Relaxed structures from a DFT study of Se on Cu's site at the top of the slip by 1/6[11-2] on (111) in Cu (Fm-3m)

They can include metastable forms and reference structures, such as a clean host or a free molecule. Learned potentials proposed many of the starting structures, and made any amorphous part.

A guest at one site (Cu131Se), relaxed in r2SCAN with the slip held:
132
Lattice="7.5852 -4.3793 0 0 8.7586 0 -0.5942 -0.343 22.775" pbc="T T T"
Cu 6.32 -3.651 0.989
Cu 2.528 -1.459 0.986
Cu 5.058 -1.46 0.99
Cu 1.263 0.729 0.983
Cu 3.793 0.729 0.983
Cu 6.322 0.728 0.988
Cu 0.001 2.919 0.986
Cu 2.528 2.921 0.983
Cu 5.057 2.92 0.987
Cu 1.265 5.11 0.99
Cu 3.792 5.111 0.988
Cu -0.002 7.299 0.989
Cu 5.057 -2.92 3.048
Cu 1.264 -0.73 3.045
Cu 3.793 -0.729 3.046
Cu 6.324 -0.732 3.05
Cu 0 1.459 3.045
Cu 2.528 1.459 3.037
Cu 5.058 1.458 3.043
Cu 1.265 3.65 3.046
Cu 3.792 3.651 3.043
Cu 0 5.839 3.048
Cu 2.528 5.843 3.05
Cu 6.319 3.648 3.051
Cu 3.795 -2.189 5.11
Cu 6.32 -2.192 5.11
Cu -0.007 -0.004 5.102
Cu 2.528 -0.002 5.103
Cu 5.065 -0.005 5.101
Cu 1.262 2.19 5.103
Cu 3.795 2.191 5.098
Cu 6.321 2.187 5.108
Cu 0.002 4.381 5.11
Cu 2.528 4.389 5.101
Cu 5.054 4.38 5.108
Cu 1.262 6.57 5.11
Cu 1.235 0.713 7.137
Cu 3.824 0.717 7.13
Cu 2.533 2.953 7.13
Cu 6.314 -3.649 7.172
Cu 2.527 -1.473 7.171
Cu 5.056 -1.461 7.177
Cu 6.325 0.729 7.175
Cu -0.012 2.925 7.171
Cu 5.069 2.927 7.167
Cu 1.263 5.11 7.177
Cu 3.794 5.113 7.175
Cu -0.003 7.292 7.172
Cu 5.055 -2.909 9.257
Cu 1.22 -0.781 9.26
Cu 3.819 -0.766 9.263
Cu 6.325 -0.726 9.258
Cu -0.067 1.447 9.26
Se 2.512 1.451 9.261
Cu 5.12 1.473 9.26
Cu 6.32 3.649 9.256
Cu 1.246 3.691 9.263
Cu 3.835 3.698 9.26
Cu 0.008 5.832 9.257
Cu 2.533 5.84 9.258
Cu 4.46 -1.801 11.402
Cu 6.987 -1.804 11.396
Cu 0.627 0.362 11.434
Cu 3.21 0.375 11.447
Cu 5.731 0.385 11.397
Cu 1.93 2.592 11.447
Cu 4.506 2.602 11.433
Cu 6.994 2.569 11.384
Cu 0.67 4.763 11.402
Cu 3.199 4.771 11.397
Cu 5.721 4.773 11.384
Cu 1.931 6.953 11.396
Cu 6.984 -3.257 13.468
Cu 3.195 -1.08 13.468
Cu 5.724 -1.069 13.464
Cu 1.928 1.113 13.475
Cu 4.465 1.121 13.47
Cu 6.992 1.12 13.462
Cu 0.662 3.307 13.468
Cu 3.203 3.306 13.47
Cu 5.74 3.314 13.476
Cu 1.936 5.491 13.464
Cu 4.466 5.496 13.462
Cu 0.671 7.676 13.468
Cu 5.726 -2.531 15.526
Cu 1.934 -0.345 15.53
Cu 4.461 -0.343 15.524
Cu 6.99 -0.341 15.522
Cu 0.668 1.848 15.53
Cu 3.198 1.846 15.533
Cu 5.727 1.846 15.527
Cu 1.933 4.035 15.524
Cu 4.463 4.036 15.527
Cu 6.995 4.039 15.527
Cu 0.671 6.225 15.526
Cu 3.199 6.224 15.522
Cu 4.462 -1.803 17.583
Cu 6.99 -1.801 17.585
Cu 0.671 0.387 17.589
Cu 3.199 0.386 17.588
Cu 5.725 0.386 17.584
Cu 1.934 2.577 17.588
Cu 4.463 2.577 17.587
Cu 6.992 2.578 17.583
Cu 0.67 4.766 17.583
Cu 3.197 4.765 17.584
Cu 5.728 4.766 17.583
Cu 1.935 6.954 17.585
Cu 6.99 -3.262 19.644
Cu 3.199 -1.074 19.645
Cu 5.727 -1.074 19.645
Cu 1.935 1.117 19.645
Cu 4.464 1.116 19.645
Cu 6.991 1.117 19.642
Cu 0.67 3.307 19.645
Cu 3.198 3.308 19.645
Cu 5.727 3.306 19.645
Cu 1.934 5.496 19.645
Cu 4.463 5.496 19.642
Cu 0.67 7.685 19.644
Cu 5.727 -2.534 21.705
Cu 1.934 -0.343 21.701
Cu 4.464 -0.344 21.703
Cu 6.992 -0.343 21.703
Cu 0.67 1.847 21.701
Cu 3.199 1.847 21.702
Cu 5.727 1.846 21.704
Cu 1.934 4.038 21.703
Cu 4.462 4.037 21.704
Cu 6.99 4.036 21.702
Cu 0.669 6.226 21.705
Cu 3.199 6.227 21.703

A guest at one site (Cu131Se), relaxed in r2SCAN with the slip held:
132
Lattice="7.5852 -4.3793 0 0 8.7586 0 -0.5942 -0.343 22.775" pbc="T T T"
Cu 6.32 -3.65 0.978
Cu 2.529 -1.46 0.979
Cu 5.06 -1.462 0.983
Cu 1.264 0.73 0.97
Cu 3.794 0.729 0.978
Cu 6.321 0.73 0.981
Cu 0 2.92 0.979
Cu 2.528 2.921 0.978
Cu 5.054 2.918 0.984
Cu 1.264 5.113 0.983
Cu 3.793 5.109 0.981
Cu -0.001 7.299 0.978
Cu 5.056 -2.922 3.044
Cu 1.264 -0.732 3.033
Cu 3.802 -0.735 3.034
Cu 6.323 -0.728 3.044
Cu -0.002 1.461 3.033
Cu 2.53 1.461 3.032
Cu 5.058 1.457 3.043
Cu 6.312 3.644 3.034
Cu 1.264 3.66 3.034
Cu 3.791 3.652 3.043
Cu -0.003 5.84 3.044
Cu 2.531 5.839 3.044
Cu 3.794 -2.193 5.112
Cu 6.309 -2.182 5.102
Cu -0.029 -0.017 5.062
Cu 2.557 -0.017 5.061
Cu 5.06 0.001 5.111
Cu 1.264 2.223 5.061
Cu 3.805 2.197 5.1
Cu 6.32 2.186 5.11
Cu -0.002 4.382 5.112
Cu 2.531 4.381 5.111
Cu 5.054 4.38 5.11
Cu 1.264 6.555 5.102
Cu 6.265 -3.65 7.192
Cu 2.557 -1.507 7.194
Cu 5.057 -1.46 7.193
Se 1.266 0.731 7.203
Cu 3.848 0.729 7.192
Cu 6.32 0.73 7.191
Cu 5.056 2.919 7.188
Cu -0.027 2.968 7.194
Cu 2.556 2.968 7.192
Cu 1.264 5.11 7.193
Cu 3.792 5.109 7.191
Cu -0.028 7.25 7.192
Cu 5.05 -2.919 9.273
Cu 1.26 -0.765 9.329
Cu 3.807 -0.734 9.288
Cu 6.323 -0.727 9.276
Cu -0.032 1.474 9.329
Cu 2.561 1.479 9.331
Cu 5.062 1.459 9.271
Cu 6.304 3.64 9.279
Cu 1.268 3.664 9.288
Cu 3.794 3.654 9.271
Cu -0.003 5.833 9.273
Cu 2.532 5.839 9.276
Cu 4.465 -1.806 11.405
Cu 6.985 -1.793 11.413
Cu 0.674 0.389 11.413
Cu 3.198 0.377 11.411
Cu 5.727 0.391 11.396
Cu 1.926 2.581 11.411
Cu 4.459 2.574 11.393
Cu 6.992 2.578 11.391
Cu 0.668 4.77 11.405
Cu 3.202 4.764 11.396
Cu 5.729 4.766 11.391
Cu 1.94 6.946 11.413
Cu 6.988 -3.262 13.464
Cu 3.198 -1.075 13.467
Cu 5.725 -1.069 13.462
Cu 1.934 1.117 13.472
Cu 4.462 1.117 13.461
Cu 6.991 1.12 13.461
Cu 0.668 3.307 13.467
Cu 3.199 3.305 13.461
Cu 5.728 3.307 13.453
Cu 1.937 5.493 13.462
Cu 4.466 5.495 13.461
Cu 0.669 7.683 13.464
Cu 5.726 -2.531 15.521
Cu 1.934 -0.345 15.524
Cu 4.461 -0.343 15.521
Cu 6.99 -0.341 15.52
Cu 0.668 1.847 15.524
Cu 3.199 1.847 15.523
Cu 5.727 1.848 15.517
Cu 1.934 4.035 15.521
Cu 4.464 4.035 15.517
Cu 6.99 4.036 15.521
Cu 0.671 6.224 15.521
Cu 3.2 6.225 15.52
Cu 4.462 -1.803 17.58
Cu 6.991 -1.802 17.58
Cu 0.67 0.387 17.58
Cu 3.199 0.386 17.58
Cu 5.726 0.388 17.577
Cu 1.934 2.577 17.58
Cu 4.463 2.577 17.579
Cu 6.991 2.576 17.578
Cu 0.669 4.766 17.58
Cu 3.199 4.765 17.577
Cu 5.726 4.767 17.578
Cu 1.935 6.955 17.58
Cu 6.99 -3.262 19.635
Cu 3.2 -1.074 19.637
Cu 5.727 -1.073 19.638
Cu 1.935 1.117 19.637
Cu 4.463 1.116 19.638
Cu 6.99 1.117 19.639
Cu 0.67 3.308 19.637
Cu 3.198 3.307 19.638
Cu 5.726 3.306 19.637
Cu 1.935 5.496 19.638
Cu 4.462 5.495 19.639
Cu 0.67 7.685 19.635
Cu 5.728 -2.534 21.696
Cu 1.935 -0.344 21.693
Cu 4.464 -0.345 21.698
Cu 6.992 -0.342 21.698
Cu 0.67 1.848 21.693
Cu 3.198 1.846 21.697
Cu 5.725 1.847 21.698
Cu 1.934 4.038 21.698
Cu 4.462 4.034 21.698
Cu 6.99 4.036 21.692
Cu 0.67 6.228 21.696
Cu 3.2 6.226 21.698

A guest at one site (Cu131Se), relaxed in r2SCAN with the slip held:
132
Lattice="7.5852 -4.3793 0 0 8.7586 0 -0.5942 -0.343 22.775" pbc="T T T"
Cu 6.319 -3.648 0.968
Cu 2.538 -1.465 0.969
Cu 5.058 -1.458 0.978
Cu 1.266 0.731 0.967
Cu 3.793 0.727 0.978
Cu 6.318 0.731 0.978
Cu 0 2.93 0.969
Cu 2.527 2.921 0.978
Cu 5.048 2.915 0.969
Cu 1.267 5.11 0.978
Cu 3.792 5.106 0.978
Cu 0 7.296 0.968
Cu 5.044 -2.912 3.036
Cu 1.293 -0.747 2.995
Cu 3.796 -0.728 3.045
Cu 6.319 -0.727 3.046
Cu 0 1.493 2.995
Cu 2.54 1.467 3.035
Cu 5.056 1.457 3.046
Cu 6.292 3.632 2.996
Cu 1.267 3.652 3.045
Cu 3.79 3.65 3.046
Cu 0 5.824 3.036
Cu 2.53 5.835 3.046
Cu 3.793 -2.19 5.127
Cu 6.293 -2.141 5.128
Se 0 0 5.13
Cu 2.584 0 5.127
Cu 5.056 0.001 5.127
Cu 6.293 2.141 5.127
Cu 1.292 2.238 5.127
Cu 3.792 2.189 5.127
Cu 0 4.38 5.127
Cu 2.529 4.379 5.127
Cu 5.001 4.379 5.127
Cu 1.292 6.521 5.128
Cu 2.541 -1.467 7.218
Cu 5.056 -1.456 7.208
Cu 3.796 0.729 7.208
Cu 6.318 0.728 7.208
Cu 0 2.934 7.218
Cu 2.529 2.923 7.208
Cu 5.044 2.912 7.218
Cu 1.266 5.106 7.208
Cu 3.789 5.108 7.208
Cu 6.292 -3.633 7.26
Cu 1.294 0.747 7.259
Cu 0 7.265 7.26
Cu 5.047 -2.915 9.288
Cu 1.267 -0.73 9.288
Cu 3.794 -0.727 9.278
Cu 6.318 -0.731 9.277
Cu 0.001 1.462 9.288
Cu 2.539 1.466 9.287
Cu 5.058 1.457 9.275
Cu 1.268 3.649 9.278
Cu 6.318 3.648 9.289
Cu 3.79 3.652 9.275
Cu -0.001 5.829 9.288
Cu 2.526 5.837 9.277
Cu 4.462 -1.8 11.397
Cu 6.989 -1.802 11.396
Cu 0.669 0.386 11.405
Cu 3.197 0.385 11.399
Cu 5.729 0.389 11.395
Cu 1.932 2.576 11.399
Cu 4.464 2.577 11.389
Cu 6.992 2.575 11.401
Cu 0.672 4.764 11.397
Cu 3.201 4.767 11.395
Cu 5.726 4.768 11.401
Cu 1.934 6.953 11.396
Cu 6.99 -3.261 13.46
Cu 3.197 -1.073 13.456
Cu 5.727 -1.072 13.455
Cu 1.935 1.117 13.459
Cu 4.463 1.118 13.453
Cu 6.992 1.115 13.458
Cu 0.669 3.305 13.456
Cu 3.2 3.306 13.453
Cu 5.727 3.306 13.458
Cu 1.935 5.495 13.455
Cu 4.462 5.498 13.458
Cu 0.671 7.684 13.46
Cu 5.726 -2.531 15.515
Cu 1.935 -0.343 15.515
Cu 4.462 -0.343 15.512
Cu 6.991 -0.343 15.515
Cu 0.67 1.847 15.515
Cu 3.199 1.847 15.514
Cu 5.727 1.846 15.514
Cu 1.934 4.036 15.512
Cu 4.462 4.037 15.514
Cu 6.991 4.036 15.515
Cu 0.671 6.225 15.515
Cu 3.198 6.226 15.515
Cu 4.463 -1.802 17.573
Cu 6.991 -1.802 17.572
Cu 0.671 0.387 17.571
Cu 3.198 0.386 17.573
Cu 5.726 0.387 17.574
Cu 1.934 2.577 17.573
Cu 4.462 2.576 17.571
Cu 6.991 2.576 17.571
Cu 0.671 4.767 17.573
Cu 3.198 4.765 17.574
Cu 5.726 4.767 17.571
Cu 1.935 6.955 17.572
Cu 6.991 -3.261 19.627
Cu 3.2 -1.075 19.633
Cu 5.728 -1.072 19.633
Cu 1.934 1.116 19.631
Cu 4.461 1.117 19.633
Cu 6.991 1.118 19.63
Cu 0.669 3.308 19.633
Cu 3.197 3.305 19.633
Cu 5.725 3.306 19.627
Cu 1.936 5.496 19.633
Cu 4.464 5.495 19.63
Cu 0.671 7.685 19.627
Cu 5.727 -2.532 21.688
Cu 1.936 -0.344 21.688
Cu 4.462 -0.343 21.69
Cu 6.991 -0.339 21.693
Cu 0.67 1.848 21.688
Cu 3.195 1.845 21.694
Cu 5.726 1.846 21.688
Cu 1.934 4.036 21.69
Cu 4.462 4.035 21.688
Cu 6.991 4.036 21.68
Cu 0.671 6.226 21.688
Cu 3.202 6.224 21.693

A guest at one site (Cu131Se), relaxed in r2SCAN with the slip held:
132
Lattice="7.5852 -4.3793 0 0 8.7586 0 -0.5942 -0.343 22.775" pbc="T T T"
Cu 5.057 -1.46 0.997
Cu 7.557 -1.411 0.997
Se 1.264 0.73 0.997
Cu 3.849 0.73 0.997
Cu 6.321 0.731 0.997
Cu 5.057 2.92 0.997
Cu 7.557 2.871 0.997
Cu 2.556 2.968 0.997
Cu 1.264 5.109 0.997
Cu 3.793 5.109 0.997
Cu 6.265 5.109 0.997
Cu 2.556 7.25 0.997
Cu 5.053 -2.921 3.079
Cu 1.265 -0.763 3.129
Cu 3.805 -0.737 3.088
Cu 6.32 -0.726 3.078
Cu -0.029 1.477 3.129
Cu 2.558 1.477 3.129
Cu 5.06 1.459 3.079
Cu 6.308 3.642 3.089
Cu 1.264 3.664 3.088
Cu 3.793 3.653 3.079
Cu -0.003 5.837 3.079
Cu 2.531 5.836 3.078
Cu 3.791 -2.192 5.146
Cu 5.057 0.003 5.146
Cu 6.323 2.188 5.146
Cu -0.003 4.379 5.146
Cu 2.531 4.378 5.146
Cu 5.056 4.382 5.146
Cu 6.312 -2.184 5.155
Cu -0.002 -0.001 5.158
Cu 2.531 -0.001 5.157
Cu 1.264 2.192 5.157
Cu 3.801 2.195 5.155
Cu 1.264 6.558 5.155
Cu 6.32 -3.648 7.21
Cu 2.528 -1.461 7.21
Cu 5.054 -1.458 7.206
Cu 1.265 0.73 7.219
Cu 3.794 0.731 7.211
Cu 6.321 0.73 7.208
Cu -0.001 2.919 7.21
Cu 2.529 2.92 7.211
Cu 5.06 2.921 7.204
Cu 1.264 5.105 7.206
Cu 3.793 5.109 7.208
Cu 0 7.297 7.21
Cu 5.055 -2.918 9.267
Cu 1.264 -0.731 9.272
Cu 3.792 -0.729 9.27
Cu 6.32 -0.73 9.267
Cu -0.002 1.46 9.272
Cu 2.53 1.461 9.272
Cu 5.058 1.462 9.266
Cu 1.264 3.649 9.27
Cu 3.795 3.65 9.266
Cu 6.321 3.649 9.268
Cu 0.001 5.837 9.267
Cu 2.527 5.838 9.267
Cu 4.463 -1.804 11.384
Cu 6.991 -1.801 11.384
Cu 0.671 0.387 11.385
Cu 3.199 0.386 11.384
Cu 5.726 0.387 11.381
Cu 1.933 2.577 11.384
Cu 4.462 2.576 11.384
Cu 6.992 2.576 11.382
Cu 0.669 4.767 11.384
Cu 3.198 4.766 11.381
Cu 5.727 4.767 11.382
Cu 1.936 6.954 11.384
Cu 6.991 -3.262 13.441
Cu 3.2 -1.074 13.443
Cu 5.727 -1.073 13.444
Cu 1.935 1.117 13.442
Cu 4.462 1.116 13.444
Cu 6.99 1.117 13.444
Cu 0.67 3.308 13.443
Cu 3.198 3.307 13.444
Cu 5.726 3.306 13.441
Cu 1.935 5.496 13.444
Cu 4.462 5.495 13.444
Cu 0.67 7.685 13.441
Cu 5.728 -2.534 15.5
Cu 1.936 -0.344 15.497
Cu 4.464 -0.345 15.502
Cu 6.992 -0.342 15.503
Cu 0.67 1.848 15.497
Cu 3.198 1.846 15.501
Cu 5.725 1.847 15.502
Cu 1.933 4.038 15.502
Cu 4.462 4.034 15.502
Cu 6.99 4.035 15.496
Cu 0.67 6.227 15.5
Cu 3.2 6.226 15.503
Cu 0.67 0.387 17.549
Cu 4.466 -1.805 17.562
Cu 6.992 -1.802 17.558
Cu 3.2 0.386 17.558
Cu 5.727 0.387 17.56
Cu 1.934 2.578 17.558
Cu 4.46 2.575 17.563
Cu 6.99 2.576 17.557
Cu 0.67 4.77 17.562
Cu 3.198 4.766 17.56
Cu 5.726 4.765 17.557
Cu 1.935 6.956 17.558
Cu 6.989 -3.261 19.612
Cu 3.208 -1.078 19.613
Cu 5.728 -1.071 19.623
Cu 1.936 1.118 19.611
Cu 4.463 1.114 19.623
Cu 6.988 1.118 19.622
Cu 0.67 3.317 19.613
Cu 3.197 3.308 19.623
Cu 5.718 3.302 19.613
Cu 1.937 5.496 19.623
Cu 4.462 5.493 19.622
Cu 0.67 7.683 19.612
Cu 1.963 -0.36 21.64
Cu 0.67 1.88 21.64
Cu 6.961 4.019 21.64
Cu 5.714 -2.525 21.68
Cu 4.466 -0.341 21.69
Cu 6.989 -0.34 21.69
Cu 5.726 1.843 21.69
Cu 3.211 1.854 21.68
Cu 1.937 4.038 21.69
Cu 4.46 4.037 21.69
Cu 0.67 6.211 21.68
Cu 3.2 6.222 21.69

A guest at one site (Cu131Se), relaxed in r2SCAN with the slip held:
132
Lattice="7.5852 -4.3793 0 0 8.7586 0 -0.5942 -0.343 22.775" pbc="T T T"
Cu 6.322 -3.646 1.013
Cu 2.525 -1.462 1.013
Cu 5.059 -1.463 1.013
Cu 1.252 0.723 1.023
Cu 6.334 0.723 1.023
Cu -0.003 2.918 1.013
Cu 1.263 5.113 1.013
Cu 3.793 5.124 1.023
Cu 0.003 7.298 1.013
Cu 3.793 0.696 1.064
Cu 2.499 2.937 1.064
Cu 5.086 2.937 1.063
Cu 5.06 -2.92 3.081
Cu 1.266 -0.732 3.081
Cu 3.793 -0.74 3.09
Cu 6.319 -0.732 3.081
Cu -0.001 1.462 3.081
Cu 2.526 1.459 3.092
Cu 5.059 1.459 3.091
Cu 1.255 3.655 3.09
Cu 3.793 3.652 3.091
Cu 6.33 3.654 3.09
Cu 0.001 5.842 3.081
Cu 2.526 5.839 3.081
Cu 3.793 -2.194 5.141
Cu 6.321 -2.19 5.143
Cu 0.003 0.002 5.14
Cu 2.529 -0.002 5.146
Cu 5.056 -0.001 5.145
Cu 1.263 2.191 5.146
Cu 6.322 2.191 5.146
Cu -0.003 4.381 5.141
Cu 2.527 4.379 5.145
Cu 5.058 4.38 5.146
Cu 1.264 6.569 5.143
Cu 3.793 2.19 5.154
Cu 6.323 -3.649 7.201
Cu 2.529 -1.461 7.201
Cu 5.056 -1.461 7.2
Cu 1.265 0.73 7.202
Cu 3.793 0.728 7.205
Cu 6.32 0.731 7.203
Cu -0.001 2.921 7.201
Cu 2.527 2.92 7.205
Cu 5.058 2.92 7.206
Cu 1.263 5.109 7.2
Cu 3.793 5.108 7.203
Cu 0.001 7.301 7.201
Cu 5.057 -2.92 9.261
Cu 1.265 -0.73 9.261
Cu 3.793 -0.731 9.262
Cu 6.321 -0.731 9.261
Cu 0 1.461 9.261
Cu 2.527 1.459 9.262
Cu 5.057 1.459 9.263
Cu 3.792 3.65 9.263
Cu 1.263 3.65 9.262
Cu 6.322 3.65 9.263
Cu 0 5.84 9.261
Cu 2.528 5.839 9.261
Cu 4.463 -1.803 11.377
Cu 6.991 -1.803 11.378
Cu 0.669 0.386 11.375
Cu 3.199 0.387 11.375
Cu 5.728 0.386 11.376
Cu 1.934 2.577 11.375
Cu 4.464 2.577 11.376
Cu 6.991 2.575 11.377
Cu 0.67 4.767 11.377
Cu 3.198 4.768 11.376
Cu 5.726 4.766 11.377
Cu 1.934 6.956 11.378
Cu 6.99 -3.264 13.438
Cu 3.198 -1.071 13.435
Cu 5.728 -1.073 13.438
Cu 1.933 1.116 13.432
Cu 4.464 1.116 13.433
Cu 6.992 1.115 13.438
Cu 0.671 3.306 13.435
Cu 3.198 3.308 13.433
Cu 5.726 3.306 13.436
Cu 1.935 5.497 13.438
Cu 4.462 5.498 13.438
Cu 0.668 7.686 13.438
Cu 5.727 -2.533 15.495
Cu 1.933 -0.343 15.492
Cu 4.464 -0.343 15.493
Cu 6.994 -0.345 15.497
Cu 0.669 1.846 15.492
Cu 3.198 1.846 15.485
Cu 5.728 1.845 15.492
Cu 1.935 4.037 15.493
Cu 4.462 4.038 15.492
Cu 6.988 4.035 15.498
Cu 0.67 6.226 15.495
Cu 3.198 6.23 15.497
Cu 0.661 0.382 17.548
Cu 3.198 0.384 17.547
Cu 5.736 0.382 17.548
Cu 1.932 2.578 17.547
Cu 4.465 2.578 17.546
Cu 3.198 4.777 17.548
Cu 4.465 -1.802 17.558
Cu 6.99 -1.806 17.557
Cu 6.992 2.574 17.557
Cu 0.672 4.768 17.558
Cu 5.725 4.768 17.557
Cu 1.931 6.957 17.557
Cu 6.988 -3.262 19.625
Cu 3.198 -1.088 19.615
Cu 5.728 -1.077 19.625
Cu 1.905 1.1 19.575
Cu 4.492 1.1 19.575
Cu 6.994 1.118 19.625
Cu 0.657 3.314 19.615
Cu 3.198 3.34 19.575
Cu 5.739 3.314 19.615
Cu 1.932 5.499 19.625
Cu 4.466 5.498 19.625
Cu 0.669 7.682 19.625
Cu 5.727 -2.533 21.707
Cu 1.907 -0.391 21.707
Cu 4.491 -0.392 21.707
Cu 6.991 -0.343 21.707
Cu 0.614 1.847 21.707
Se 3.198 1.847 21.707
Cu 5.783 1.846 21.706
Cu 6.991 4.036 21.707
Cu 1.906 4.085 21.707
Cu 4.49 4.085 21.706
Cu 0.67 6.227 21.707
Cu 3.198 6.226 21.707
